Relaxed structures from a DFT study of interstitial H near the interface of HfO2/SiO2 on Si(110)

They can include metastable forms and reference structures, such as a clean host or a free molecule. Learned potentials proposed many of the starting structures, and made any amorphous part.

A periodic cell (H5Hf34O130Si122, charge -1), relaxed in HSE06:
291
Lattice="10.8885 0 0 0 11.549 0 -0.6497 0.8591 35.8661" pbc="T T T"
Si 2.43 5.865 0.162
Si 2.618 9.874 0.186
Si 8.055 6.017 0.299
Si 1.223 7.93 0.307
Si 6.75 7.991 0.262
Si 7.941 10.061 0.309
Si 6.81 3.976 0.38
Si 1.286 0.221 0.537
Si 6.544 0.405 0.526
Si 8.163 2.061 0.505
Si 2.613 2.152 0.482
Si 1.138 3.957 0.55
Si 3.961 5.971 2.075
Si 5.34 7.918 2.179
Si 3.926 9.812 2.197
Si 9.364 9.868 2.249
Si 5.39 4.076 2.291
Si 9.377 6 2.284
Si 10.767 7.936 2.278
Si 5.223 0.215 2.403
Si 10.816 0.173 2.435
Si 9.484 2.103 2.414
Si 3.966 2.186 2.386
Si 10.726 4.071 2.454
Si 2.624 5.996 4.106
Si 6.673 0.191 4.244
Si 8.021 2.124 4.25
Si 6.696 4.079 4.236
Si 8.04 6.008 4.211
Si 1.224 7.903 4.206
Si 6.647 7.902 4.158
Si 2.606 9.804 4.18
Si 8.028 9.815 4.196
Si 1.28 0.19 4.3
Si 2.573 2.164 4.27
Si 1.24 4.098 4.309
Si 5.307 0.204 6.145
Si 5.314 4.068 6.136
Si 3.941 5.984 6.088
Si 9.386 5.995 6.138
Si 5.307 7.897 6.092
Si 10.769 7.9 6.145
Si 3.962 9.819 6.117
Si 9.385 9.814 6.134
Si 10.747 0.196 6.152
Si 3.961 2.141 6.156
Si 9.394 2.134 6.173
Si 10.748 4.074 6.217
Si 1.247 0.195 8.024
Si 8.01 5.988 8.039
Si 6.63 7.893 8.026
Si 6.653 0.206 8.063
Si 2.594 2.133 8.069
Si 8.022 2.132 8.1
Si 1.23 4.053 8.138
Si 6.659 4.055 8.063
Si 2.6 5.966 8.059
Si 1.25 7.905 8.06
Si 2.605 9.825 8.056
Si 7.997 9.811 8.055
Si 9.432 5.998 9.901
Si 5.259 7.887 9.945
Si -0.173 11.727 9.861
Si 3.906 2.136 10.019
Si 9.421 2.121 10.011
Si 5.321 4.027 10.002
Si 3.929 5.931 10.026
Si -0.119 7.919 9.967
Si 3.921 9.826 10.027
Si 9.368 9.815 9.969
Si 5.281 11.751 9.97
Si -0.146 4.072 10.066
Si 2.375 2.167 11.842
Si 6.866 4.016 11.799
Si 8.093 5.995 11.782
Si 6.709 7.876 11.773
Si 1.129 11.729 11.752
Si 6.677 11.762 11.844
Si 1.252 7.867 11.882
Si 8.043 9.817 11.929
Si 8.116 2.049 11.973
Si 2.553 5.937 11.98
Si 2.532 9.844 11.968
Si 1.034 4.067 12.125
Si 5.38 4.097 13.522
Si 5.162 0.432 13.596
Si 3.845 2.34 13.584
Si 5.389 8.002 13.675
Si 4.107 9.92 13.75
Si -0.136 11.699 13.697
Si 4.079 6 13.789
Si 9.278 5.985 13.785
Si -0.079 7.769 13.786
Si 9.486 9.675 13.841
Si 9.215 1.88 14.112
Si 10.428 3.977 14.14
O 1.225 11.843 14.665
H 5.89 0.7 14.836
H 8.285 6.198 14.873
O 6.358 8.323 14.955
O 3.294 2.782 15.103
O 5.631 3.952 15.187
O 0.811 7.769 15.196
O 3.512 5.469 15.272
O 8.74 9.321 15.27
O 8.245 1.462 15.399
O 3.863 9.705 15.372
O 0.204 4.216 15.65
Si 4.106 4.027 15.837
Si 7.265 9.222 15.942
O 6.843 10.786 16.092
Si 1.234 11.511 16.236
O 0.418 10.123 16.356
Si 7.615 0.57 16.634
Si 0.906 8.597 16.574
Si 3.431 9.894 16.899
O 2.675 11.328 16.922
O 0.48 1.12 17.001
Si -0.197 4.473 17.188
O 2.408 8.657 17.167
O 9.331 5.347 17.338
O 4.032 3.909 17.417
O 7.167 8.493 17.357
O 6.535 1.406 17.526
O 8.78 11.622 17.638
O -0.057 8.019 17.7
O 10.367 3.125 18.006
O 0.976 5.239 17.987
O 4.499 9.911 18.108
Si 0.445 1.905 18.391
O 7.009 5.89 18.636
Si 8.595 5.744 18.703
O 1.898 2.301 18.987
Si 6.5 1.794 19.113
O 8.954 7.317 19.143
Hf 6.822 7.932 19.201
O 7.281 3.164 19.341
Hf 3.632 3.709 19.346
Si 10.452 7.983 19.253
Hf 9.091 11.104 19.508
O -0.133 0.989 19.627
Si 1.187 5.5 19.596
O 4.991 2.046 19.738
O 4.749 7.908 19.677
Si 4.206 9.482 19.672
O 2.771 5.526 19.796
O 7.692 9.614 19.888
O 7.247 0.606 19.971
O 0.539 6.944 19.998
O 10.35 9.419 19.982
O 8.954 4.981 20.08
O 2.717 9.803 20.142
O 0.513 4.327 20.466
O 4.983 4.799 20.493
Hf 6.954 4.548 20.729
O 5.226 10.127 20.738
O 6.681 6.73 21.019
Hf 1.575 1.44 21.062
O 2.969 2.927 21.107
Hf 4.48 6.656 21.467
O 9.008 11.277 21.536
Hf 6.892 10.767 21.635
O 3.134 12.018 21.8
Hf 10.05 4.646 21.931
Hf 4.554 2.091 21.986
O 3.056 7.959 22.02
O 0.686 11.187 21.997
O 6.346 3.061 22.063
O 9.514 7.457 22.149
Hf 2.453 9.985 22.164
Hf 9.963 9.441 22.287
O 8.034 5.031 22.501
O 7.753 9.207 22.608
O 5.612 11.999 22.641
O 9.39 2.89 22.729
O 0.957 2.164 22.788
O 3.391 5.566 22.791
Hf 7.7 7.109 22.847
O 0.493 5.529 22.971
O 0.925 8.773 22.965
O 5.578 7.378 23.132
Hf 10.077 0.885 23.247
Hf 1.756 6.952 23.457
O 3.735 2.893 23.699
Hf 7.514 2.902 23.786
O 3.745 9.987 23.775
O 8.16 0.964 23.851
O 9.752 10.516 23.93
O 5.986 4.626 24.471
Hf 4.015 4.827 24.547
O 6.231 10.11 24.642
Hf 4.899 11.661 24.591
Hf 1.845 2.332 24.697
Hf 4.844 8.48 24.693
O 6.024 1.828 24.841
O 8.3 6.608 24.756
O 3.303 7.067 24.836
O 0.109 1.223 25.004
O 3.04 0.784 25.165
O 2.062 4.305 25.211
O 0.664 6.824 25.34
Hf 8.155 10.567 25.479
O 7.924 3.452 25.69
O 5.857 7.029 26.009
O 9.461 9.138 25.956
Hf 7.12 5.362 26.086
Hf 9.748 7.288 26.091
O 8.789 12.11 26.508
O 3.9 5.365 26.635
O 4.452 9.163 26.611
O 5.151 11.783 26.635
O 1.53 2.122 26.843
Hf 6.407 2.23 26.794
Hf 1.769 5.689 26.773
O 4.375 2.583 27.047
Hf -0.173 12.136 27.051
O 7.242 10.025 27.163
O 1.582 10.876 27.217
Hf 3.162 0.846 27.318
O 8.582 6.113 27.33
O 6.246 4.154 27.486
Hf 4.454 7.281 27.478
O 0.155 4.736 27.573
O 2.424 7.526 27.601
O -0.174 7.512 27.947
Hf 5.593 10.243 28.099
Hf 1.122 9.087 28.212
O -0.374 1.783 28.538
Hf 4.355 4.065 28.464
O 2.454 4.625 28.472
O 10.369 10.469 28.492
O 6.405 1.475 28.698
Hf 1.088 3.089 28.712
O 3.836 11.255 28.82
O 5.364 8.405 28.918
Hf 9.812 5.781 28.992
O 4.893 5.972 29.029
O 2.801 1.988 29.156
O 8.189 11.539 29.691
O 8.238 4.873 29.793
Si 9.541 10.719 29.87
O 1.723 8.973 30.031
H 5.654 10.83 30.025
Si 7.285 1.255 30.069
O 0.198 4.42 30.12
O 4.759 3.263 30.333
Hf 4.383 0.86 30.429
O 8.324 2.419 30.443
O 9.052 9.316 30.412
O 9.795 6.91 30.625
Hf 5.363 7.165 30.623
O -0.336 11.457 30.899
Si 8.162 3.899 31.063
O 7.217 7.524 31.095
O 6.187 1.141 31.235
Si 8.755 7.975 31.222
O 3.978 8.357 31.326
Si 2.393 8.505 31.439
O 0.444 2.373 31.565
Si 0.059 3.95 31.677
Si 5.207 4.031 31.718
O 4.796 5.573 31.707
O 6.814 3.999 31.93
O 1.77 7.083 31.905
O 3.436 11.727 32.018
Si -0.116 0.939 32.099
O 9.407 4.145 32.105
O 2.017 9.56 32.601
O 1.11 4.687 32.658
O 8.998 8.359 32.782
O 9.377 1.141 32.902
O 4.456 3.161 32.872
Si 2.391 11.059 33.058
O 1.023 11.918 33.078
Si 1.303 6.221 33.167
O -0.153 6.643 33.703
Si 9.603 7.701 34.093
Si 9.014 1.165 34.468
Si 4.385 3.107 34.47
O 2.298 6.425 34.46
O 2.828 10.936 34.642
O 8.211 2.506 34.917
O 8.459 6.904 34.911
H 5.195 8.806 34.942
O 8.205 11.358 34.865
O 5.055 1.736 35.041
O 2.843 3.111 34.96
O 5.136 4.448 35.014
O -0.605 8.853 35.013
O -0.47 1.228 35.227
H -0.463 4.631 35.287

A periodic cell (H9Hf68O260Si244, charge +1), relaxed in HSE06:
581
Lattice="10.8885 11.549 0 -10.8885 11.549 0 -0.6497 0.8591 35.8661" pbc="T T T"
Si 2.397 5.841 0.174
Si 2.4 17.387 0.188
Si -2.867 5.99 0.277
Si 1.176 7.897 0.327
Si -4.178 7.961 0.274
Si 6.714 7.96 0.272
Si -8.345 9.846 0.262
Si 2.538 9.852 0.259
Si 7.904 10.025 0.334
Si 6.766 15.498 0.347
Si -2.873 17.528 0.294
Si 1.179 19.44 0.336
Si -2.978 10.015 0.365
Si -4.126 15.485 0.361
Si 1.111 3.929 0.543
Si 6.501 11.916 0.523
Si -2.779 13.577 0.539
Si 8.108 13.585 0.516
Si -8.306 13.665 0.477
Si 2.59 13.673 0.481
Si -9.664 11.757 0.559
Si 1.231 11.765 0.566
Si -4.379 11.902 0.557
Si 1.111 15.476 0.555
Si 3.926 5.95 2.082
Si 3.929 17.498 2.09
Si -5.584 7.894 2.192
Si 5.304 7.895 2.189
Si -7.002 9.785 2.233
Si 3.89 9.788 2.225
Si -1.552 5.966 2.271
Si -0.166 7.901 2.29
Si -1.556 9.836 2.286
Si -5.541 15.602 2.276
Si 5.357 15.606 2.271
Si -1.552 17.514 2.283
Si -0.17 19.453 2.292
Si -1.561 21.39 2.266
Si -1.452 2.087 2.419
Si -0.194 4.044 2.447
Si -5.711 11.739 2.421
Si 5.183 11.744 2.401
Si -1.45 13.636 2.437
Si -6.961 13.711 2.384
Si 3.937 13.717 2.383
Si -0.126 0.159 2.45
Si -0.126 11.708 2.454
Si -0.194 15.593 2.458
Si 2.591 5.976 4.113
Si 2.591 17.526 4.117
Si -2.881 5.986 4.207
Si -4.271 7.882 4.167
Si 1.192 7.88 4.211
Si 6.616 7.883 4.165
Si -8.325 9.783 4.203
Si -2.896 9.796 4.22
Si 2.568 9.784 4.198
Si 7.992 9.798 4.207
Si 6.641 11.725 4.241
Si -4.232 15.61 4.228
Si 6.661 15.611 4.224
Si -2.885 17.534 4.213
Si 1.187 19.429 4.214
Si 1.206 4.079 4.307
Si -9.644 11.723 4.303
Si -4.248 11.723 4.255
Si 1.249 11.724 4.303
Si -8.35 13.696 4.272
Si -2.908 13.659 4.268
Si 2.543 13.698 4.269
Si 7.984 13.659 4.257
Si 1.208 15.629 4.314
Si -1.529 5.98 6.135
Si 3.914 5.97 6.093
Si -5.61 7.882 6.1
Si -0.148 7.885 6.149
Si 5.278 7.883 6.099
Si -6.955 9.804 6.129
Si -1.528 9.802 6.147
Si 3.935 9.806 6.125
Si 5.279 11.74 6.145
Si -5.606 15.603 6.134
Si 5.285 15.604 6.13
Si -1.531 17.528 6.14
Si 3.914 17.519 6.094
Si -1.531 21.35 6.139
Si -1.522 2.122 6.175
Si -0.167 4.06 6.218
Si -5.612 11.739 6.154
Si -0.168 11.734 6.158
Si 10.718 11.733 6.157
Si -6.956 13.677 6.158
Si -1.522 13.671 6.182
Si 3.935 13.678 6.155
Si -0.167 15.609 6.223
Si -0.152 19.433 6.151
Si -2.901 5.979 8.037
Si -4.279 7.884 8.029
Si 6.608 7.884 8.03
Si -9.663 11.739 8.025
Si 1.227 11.739 8.025
Si -2.903 17.527 8.042
Si 1.209 4.046 8.137
Si 2.578 5.96 8.063
Si 1.23 7.898 8.058
Si -8.307 9.818 8.063
Si -2.914 9.803 8.062
Si 2.583 9.818 8.061
Si 7.973 9.803 8.058
Si -4.257 11.747 8.067
Si 6.632 11.747 8.06
Si -8.318 13.676 8.074
Si -2.89 13.674 8.108
Si 2.572 13.677 8.071
Si 7.999 13.675 8.101
Si -4.253 15.595 8.06
Si 1.209 15.595 8.141
Si 6.637 15.596 8.056
Si 2.577 17.509 8.063
Si 1.228 19.447 8.059
Si -1.474 5.995 9.898
Si -5.643 7.884 9.949
Si -0.191 11.726 9.863
Si -1.476 17.544 9.902
Si -0.192 23.275 9.862
Si -1.484 2.121 10.008
Si 3.913 5.929 10.028
Si -0.138 7.915 9.963
Si 5.245 7.883 9.952
Si -6.98 9.823 10.026
Si -1.535 9.814 9.969
Si 3.909 9.823 10.026
Si -5.624 11.751 9.976
Si 5.265 11.75 9.971
Si -6.998 13.684 10.022
Si -1.484 13.669 10.014
Si 3.892 13.684 10.018
Si -5.584 15.575 10.001
Si 5.305 15.575 9.997
Si 3.913 17.478 10.026
Si -0.14 19.463 9.964
Si -1.537 21.362 9.966
Si -0.163 4.07 10.066
Si -0.163 15.619 10.069
Si -9.767 11.731 11.746
Si 1.122 11.731 11.747
Si -2.803 6 11.785
Si -4.187 7.879 11.774
Si 6.7 7.879 11.78
Si -4.221 11.769 11.847
Si 6.667 11.769 11.842
Si 2.367 13.717 11.845
Si -4.035 15.572 11.797
Si 6.855 15.573 11.791
Si -2.804 17.548 11.791
Si 1.241 7.866 11.872
Si -2.857 9.825 11.927
Si 8.03 9.824 11.925
Si -8.522 13.717 11.851
Si 1.241 19.414 11.872
Si 2.542 5.939 11.983
Si -8.373 9.841 11.96
Si 2.518 9.842 11.961
Si -2.785 13.607 11.975
Si 8.103 13.607 11.968
Si 2.542 17.487 11.98
Si 1.028 4.069 12.12
Si 1.029 15.617 12.123
Si -5.516 15.653 13.522
Si 5.374 15.653 13.516
Si -5.737 11.984 13.596
Si 5.153 11.984 13.594
Si -7.051 13.895 13.596
Si 3.839 13.894 13.588
Si -5.508 8.01 13.67
Si 5.38 8.008 13.68
Si -6.796 9.924 13.731
Si 4.094 9.924 13.735
Si -0.138 11.713 13.691
Si -0.138 23.26 13.69
Si -1.613 5.994 13.789
Si 4.07 6.006 13.794
Si -0.085 7.782 13.776
Si -1.405 9.69 13.827
Si -1.61 17.543 13.793
Si 4.072 17.557 13.787
Si -0.083 19.332 13.776
Si -1.406 21.237 13.825
Si -1.67 1.9 14.095
Si -0.452 3.992 14.136
Si -1.672 13.448 14.104
Si -0.449 15.54 14.141
O -9.668 11.864 14.666
O 1.222 11.862 14.667
H -5.016 12.23 14.846
H 5.875 12.234 14.842
H -2.603 6.203 14.882
H -2.598 17.751 14.888
O -4.546 8.345 14.96
O 6.339 8.334 14.976
O -7.589 14.333 15.127
O 3.296 14.334 15.117
O 0.821 7.796 15.182
O -5.251 15.512 15.191
O 5.635 15.511 15.185
O 0.82 19.357 15.184
O 3.511 5.477 15.285
O -2.151 9.348 15.266
O 3.51 17.028 15.278
O -2.148 20.883 15.263
O -7.041 9.709 15.359
O 3.841 9.719 15.363
O -2.64 13.028 15.402
O 8.251 13.026 15.392
O 0.229 4.232 15.65
O 0.234 15.783 15.654
Si -6.773 15.586 15.836
Si 4.111 15.587 15.825
Si -3.624 9.242 15.925
Si 7.27 9.236 15.928
O -4.047 10.801 16.121
O 6.85 10.796 16.11
Si -9.64 11.539 16.233
Si 1.239 11.531 16.233
O 0.419 10.146 16.371
O 0.422 21.707 16.381
Si 0.914 8.619 16.557
Si -3.27 12.143 16.627
Si 7.623 12.139 16.616
Si 0.914 20.177 16.56
Si -7.453 9.911 16.883
Si 3.43 9.911 16.888
O 2.678 11.347 16.932
O -8.197 11.351 16.919
O -10.375 12.702 17.015
O 0.487 12.687 17.011
Si -0.15 4.502 17.184
O 2.407 8.677 17.179
Si -0.138 16.053 17.189
O 2.409 20.231 17.178
O -3.705 8.505 17.347
O -1.508 5.379 17.351
O 7.195 8.515 17.36
O -6.829 15.481 17.429
O 4.048 15.478 17.417
O -1.491 16.938 17.363
O -4.338 12.983 17.539
O 6.544 12.974 17.517
O -2.103 11.652 17.644
O 8.79 11.657 17.636
O -0.057 8.03 17.679
O -0.053 19.584 17.683
O -0.477 3.168 18.03
O 1.031 5.257 17.996
O -0.472 14.719 18.031
O 1.051 16.806 17.994
O -6.375 9.924 18.093
O 4.511 9.923 18.094
Si 0.484 1.943 18.395
Si 0.469 13.476 18.391
O -3.848 5.894 18.647
Si -2.258 5.76 18.704
Si -2.239 17.319 18.718
O -3.83 17.451 18.671
O -8.952 13.889 19.01
O 1.929 13.855 18.997
Si -4.358 13.368 19.119
Si 6.523 13.362 19.094
O -1.915 7.336 19.152
Hf -4.04 7.946 19.168
Si -0.414 8.002 19.227
O -1.9 18.894 19.168
Hf -4.023 19.509 19.183
Si -0.401 19.569 19.236
O 7.306 14.728 19.337
Hf -7.226 15.292 19.34
Hf 3.64 15.273 19.321
O -3.57 14.731 19.367
Hf -1.77 11.133 19.49
Hf 9.139 11.156 19.487
O -0.096 1.029 19.638
Si 1.232 5.542 19.597
Si -6.665 9.496 19.647
O -0.112 12.567 19.639
Si 1.246 17.107 19.594
O -6.119 7.921 19.663
O 4.783 7.928 19.679
Si 4.233 9.504 19.654
O 5.011 13.616 19.733
O 2.816 5.572 19.824
O -5.865 13.628 19.763
O 2.833 17.135 19.823
O -3.178 9.629 19.888
O 7.738 9.633 19.914
O 0.572 6.985 19.988
O -0.52 9.434 19.975
O -3.617 12.174 19.981
O 7.275 12.178 19.96
O 0.59 18.547 19.988
O -0.499 21.01 19.965
O -1.906 5.005 20.093
O -8.153 9.813 20.132
O 2.746 9.826 20.142
O -1.886 16.552 20.098
O 0.555 4.385 20.493
O 0.581 15.933 20.475
O 5.004 16.321 20.506
O -5.867 16.373 20.511
Hf -3.903 4.562 20.717
O -5.656 10.139 20.732
O 5.253 10.15 20.725
Hf -3.891 16.13 20.732
O -4.212 6.728 21.016
O -4.185 18.308 21.04
Hf -9.266 13.037 21.063
Hf 1.612 13.007 21.053
O -7.877 14.521 21.13
O 2.988 14.501 21.11
Hf 4.511 6.681 21.436
Hf 4.472 18.194 21.398
O -1.853 11.276 21.533
O 9.05 11.321 21.528
Hf -3.977 10.768 21.601
Hf 6.933 10.788 21.594
O 3.173 12.044 21.822
O -7.707 12.051 21.791
Hf -0.801 4.73 21.938
Hf 4.593 13.677 21.939
Hf -0.791 16.191 21.92
O 3.096 7.989 22.033
O -10.154 11.229 21.98
O 0.721 11.204 21.981
Hf -6.294 13.667 21.975
O 3.091 19.527 22.029
O -1.359 7.416 22.118
Hf -8.397 10.016 22.137
Hf 2.475 10.008 22.144
O -4.502 14.64 22.077
O 6.393 14.62 22.063
O -1.349 19.062 22.102
Hf -0.91 9.414 22.231
Hf -0.879 21.029 22.235
O -2.842 5.035 22.524
O -2.799 16.608 22.519
O -3.097 9.205 22.605
O -5.235 12.017 22.632
O 5.661 12.037 22.604
O -1.428 2.939 22.732
O 7.814 9.277 22.672
O -1.466 14.423 22.699
O 1.032 2.179 22.824
O 3.421 5.614 22.816
Hf -3.187 7.115 22.82
O 0.985 13.724 22.789
O 3.384 17.134 22.785
Hf -3.137 18.707 22.823
O 0.939 8.783 22.938
O 0.956 20.355 22.942
O 0.546 5.576 23
O 0.492 17.123 22.984
O -5.3 7.389 23.114
O 5.618 7.458 23.134
Hf -0.728 0.928 23.228
Hf -0.77 12.421 23.208
Hf 1.771 18.54 23.443
Hf 1.801 7.001 23.467
O 3.757 14.44 23.703
O -7.132 14.473 23.725
O -7.112 10.026 23.769
O 3.759 10.021 23.785
Hf -3.32 14.442 23.754
Hf 7.579 14.478 23.752
O -1.092 10.49 23.889
O -2.682 12.509 23.857
O 8.232 12.541 23.859
O -1.035 22.104 23.898
Hf 4.904 11.711 24.507
O 5.975 16.219 24.472
O -4.914 16.254 24.471
Hf -6.875 16.403 24.54
Hf 4.008 16.389 24.514
Hf -6.031 8.488 24.623
O -4.622 10.118 24.624
O 6.237 10.179 24.638
Hf -5.927 11.678 24.577
Hf 4.893 8.527 24.661
Hf -8.969 13.874 24.742
Hf 1.875 13.865 24.7
O -2.573 6.672 24.758
O -4.847 13.426 24.81
O 6.054 13.42 24.822
O -2.55 18.238 24.758
O 3.318 18.653 24.839
O 3.349 7.151 24.869
O 0.158 12.728 24.986
O -10.689 12.751 25.011
O 3.072 12.343 25.221
O 2.085 15.838 25.248
O 2.112 4.303 25.308
Hf 8.275 10.58 25.317
O -7.757 12.344 25.259
O 0.705 6.816 25.37
Hf -2.634 10.513 25.382
O 0.687 18.365 25.361
O -2.95 3.502 25.669
O -2.949 15.064 25.66
O -1.274 20.726 25.922
Hf -3.758 5.423 26.043
O -5.03 7.074 26.008
O -1.232 9.163 25.97
Hf -3.731 16.991 26.013
O -5.006 18.657 26.029
Hf -1.102 7.295 26.096
Hf -1.097 18.873 26.119
O -2.037 12.011 26.446
O 8.911 12.027 26.433
O -6.387 9.226 26.602
O -5.642 11.812 26.645
O 5.143 11.803 26.566
O 3.904 16.948 26.649
O 3.912 5.465 26.692
O 4.544 9.24 26.719
Hf -4.459 13.904 26.75
Hf 6.428 13.854 26.742
Hf 1.752 5.714 26.833
Hf 1.761 17.234 26.784
O -9.279 13.607 26.89
O 1.571 13.617 26.854
O 7.37 9.942 27.036
Hf -10.986 12.082 27.038
Hf -0.146 12.084 27.015
O -3.541 9.84 27.06
O -6.492 14.135 27.223
O 4.406 14.085 27.235
O -2.309 6.127 27.332
O 1.678 10.842 27.337
O -9.157 10.842 27.378
Hf -7.64 12.349 27.415
Hf 3.18 12.345 27.382
O -4.666 15.846 27.425
O -2.332 17.717 27.36
Hf -6.429 7.336 27.467
Hf 4.478 7.342 27.467
O 6.251 15.757 27.458
O 0.156 4.684 27.573
O 2.472 7.575 27.648
O 0.131 16.255 27.559
O 2.442 19.085 27.61
Hf -5.171 10.201 27.922
Hf 5.783 10.431 27.891
O -0.109 7.397 27.956
O -0.144 18.995 27.988
Hf 1.074 9.051 28.25
Hf 1.126 20.588 28.28
O 6.725 12.769 28.406
O -0.467 13.331 28.436
Hf -6.484 15.744 28.44
Hf 4.379 15.732 28.421
O -0.426 1.769 28.47
O 2.47 4.569 28.488
O -0.544 10.457 28.451
O -4.083 13.218 28.527
O 2.44 16.102 28.454
O -0.506 22.001 28.476
Hf 1.042 3.051 28.693
Hf 1.008 14.602 28.669
H -4.167 19.822 28.817
O -5.543 8.496 28.943
O 5.79 8.506 28.93
Hf -1.12 5.674 28.984
O -6.607 11.432 29.018
O 4.183 11.406 29
Hf -1.115 17.218 28.986
O 4.907 17.601 29.024
O -5.992 17.677 29.092
O 2.572 13.376 29.246
O -8.258 13.383 29.27
O -2.904 11.285 29.632
O -2.647 4.633 29.711
O -2.631 16.164 29.737
Si -1.431 10.639 29.807
O 8.039 11.19 29.776
Si 7.253 12.593 29.936
Si -1.351 22.147 29.86
Si -3.6 12.709 29.966
O 0.178 4.33 30.127
O 1.634 8.974 30.079
O 0.181 15.846 30.136
O 1.742 20.498 30.084
O -1.725 9.171 30.31
O 4.649 14.814 30.308
O -6.221 14.861 30.34
O -1.61 20.657 30.331
O 8.233 13.731 30.474
O -1.159 6.756 30.636
Hf -5.537 7.205 30.644
Hf -6.805 12.672 30.599
Hf 4.033 12.678 30.571
O -2.553 13.724 30.63
O -1.125 18.245 30.676
Hf 5.37 7.1 30.774
O -0.536 11.497 30.831
O 5.963 12.401 30.871
O -4.878 12.475 30.914
O -0.45 23.004 30.878
Si -2.756 3.708 31.018
O -3.633 19.055 31.025
O -3.677 7.53 31.059
O 3.957 8.369 31.134
Si -2.706 15.273 31.073
Si -2.121 7.907 31.207
Si -2.067 19.413 31.23
O -6.905 8.375 31.386
Si 2.373 8.459 31.434
Si 2.391 20.015 31.505
O 0.427 2.291 31.623
Si 0.028 3.868 31.69
O 0.419 13.825 31.683
Si 0.054 15.41 31.715
Si 5.168 15.566 31.709
O 4.821 17.114 31.689
O 6.764 15.407 31.846
Si -5.69 15.53 31.762
O -6.058 17.087 31.83
O 1.826 7.006 31.887
O -4.092 15.438 31.879
O 1.789 18.571 31.913
O -1.535 4 32.062
O -7.604 11.744 32.122
O 3.246 11.784 32.117
Si -11.103 12.426 32.132
Si -0.26 12.405 32.122
O -1.497 15.607 32.115
O 1.062 4.647 32.652
O -1.891 8.353 32.743
O 2.111 9.454 32.659
O 1.104 16.189 32.657
O 1.984 21.04 32.671
O -6.447 14.577 32.842
O 4.411 14.638 32.819
O -1.898 19.861 32.768
O -1.632 12.625 32.938
O 9.279 12.654 32.913
Si -8.611 11.002 33.148
Si 2.266 10.99 33.13
O 0.806 11.657 33.057
O -10.024 11.772 33.116
Si 1.275 6.184 33.163
Si 1.283 17.724 33.183
O -0.189 6.635 33.631
O -0.188 18.147 33.667
Si -1.311 7.689 34.076
Si -1.306 19.205 34.103
O 2.256 6.397 34.455
Si -1.918 12.678 34.521
Si 8.961 12.688 34.496
Si -6.525 14.565 34.478
Si 4.354 14.597 34.452
O 2.264 17.944 34.473
O -8.145 10.915 34.706
O 2.717 10.934 34.692
O -2.472 6.898 34.87
H -5.724 8.802 34.945
H 5.164 8.784 34.944
O -2.695 11.312 34.932
O 8.171 11.321 34.886
O -2.731 14.017 34.948
O 8.151 14.029 34.92
O -8.07 14.593 34.94
O 2.816 14.608 34.94
O 5.123 15.944 34.944
O -2.476 18.42 34.889
O -0.62 8.825 34.994
O -5.848 13.203 35.035
O 5.039 13.23 35.001
O -5.758 15.92 34.95
O -0.625 20.356 35.008
O -0.508 1.227 35.22
O -0.479 12.787 35.206
H -0.481 4.621 35.267
H -0.483 16.162 35.283
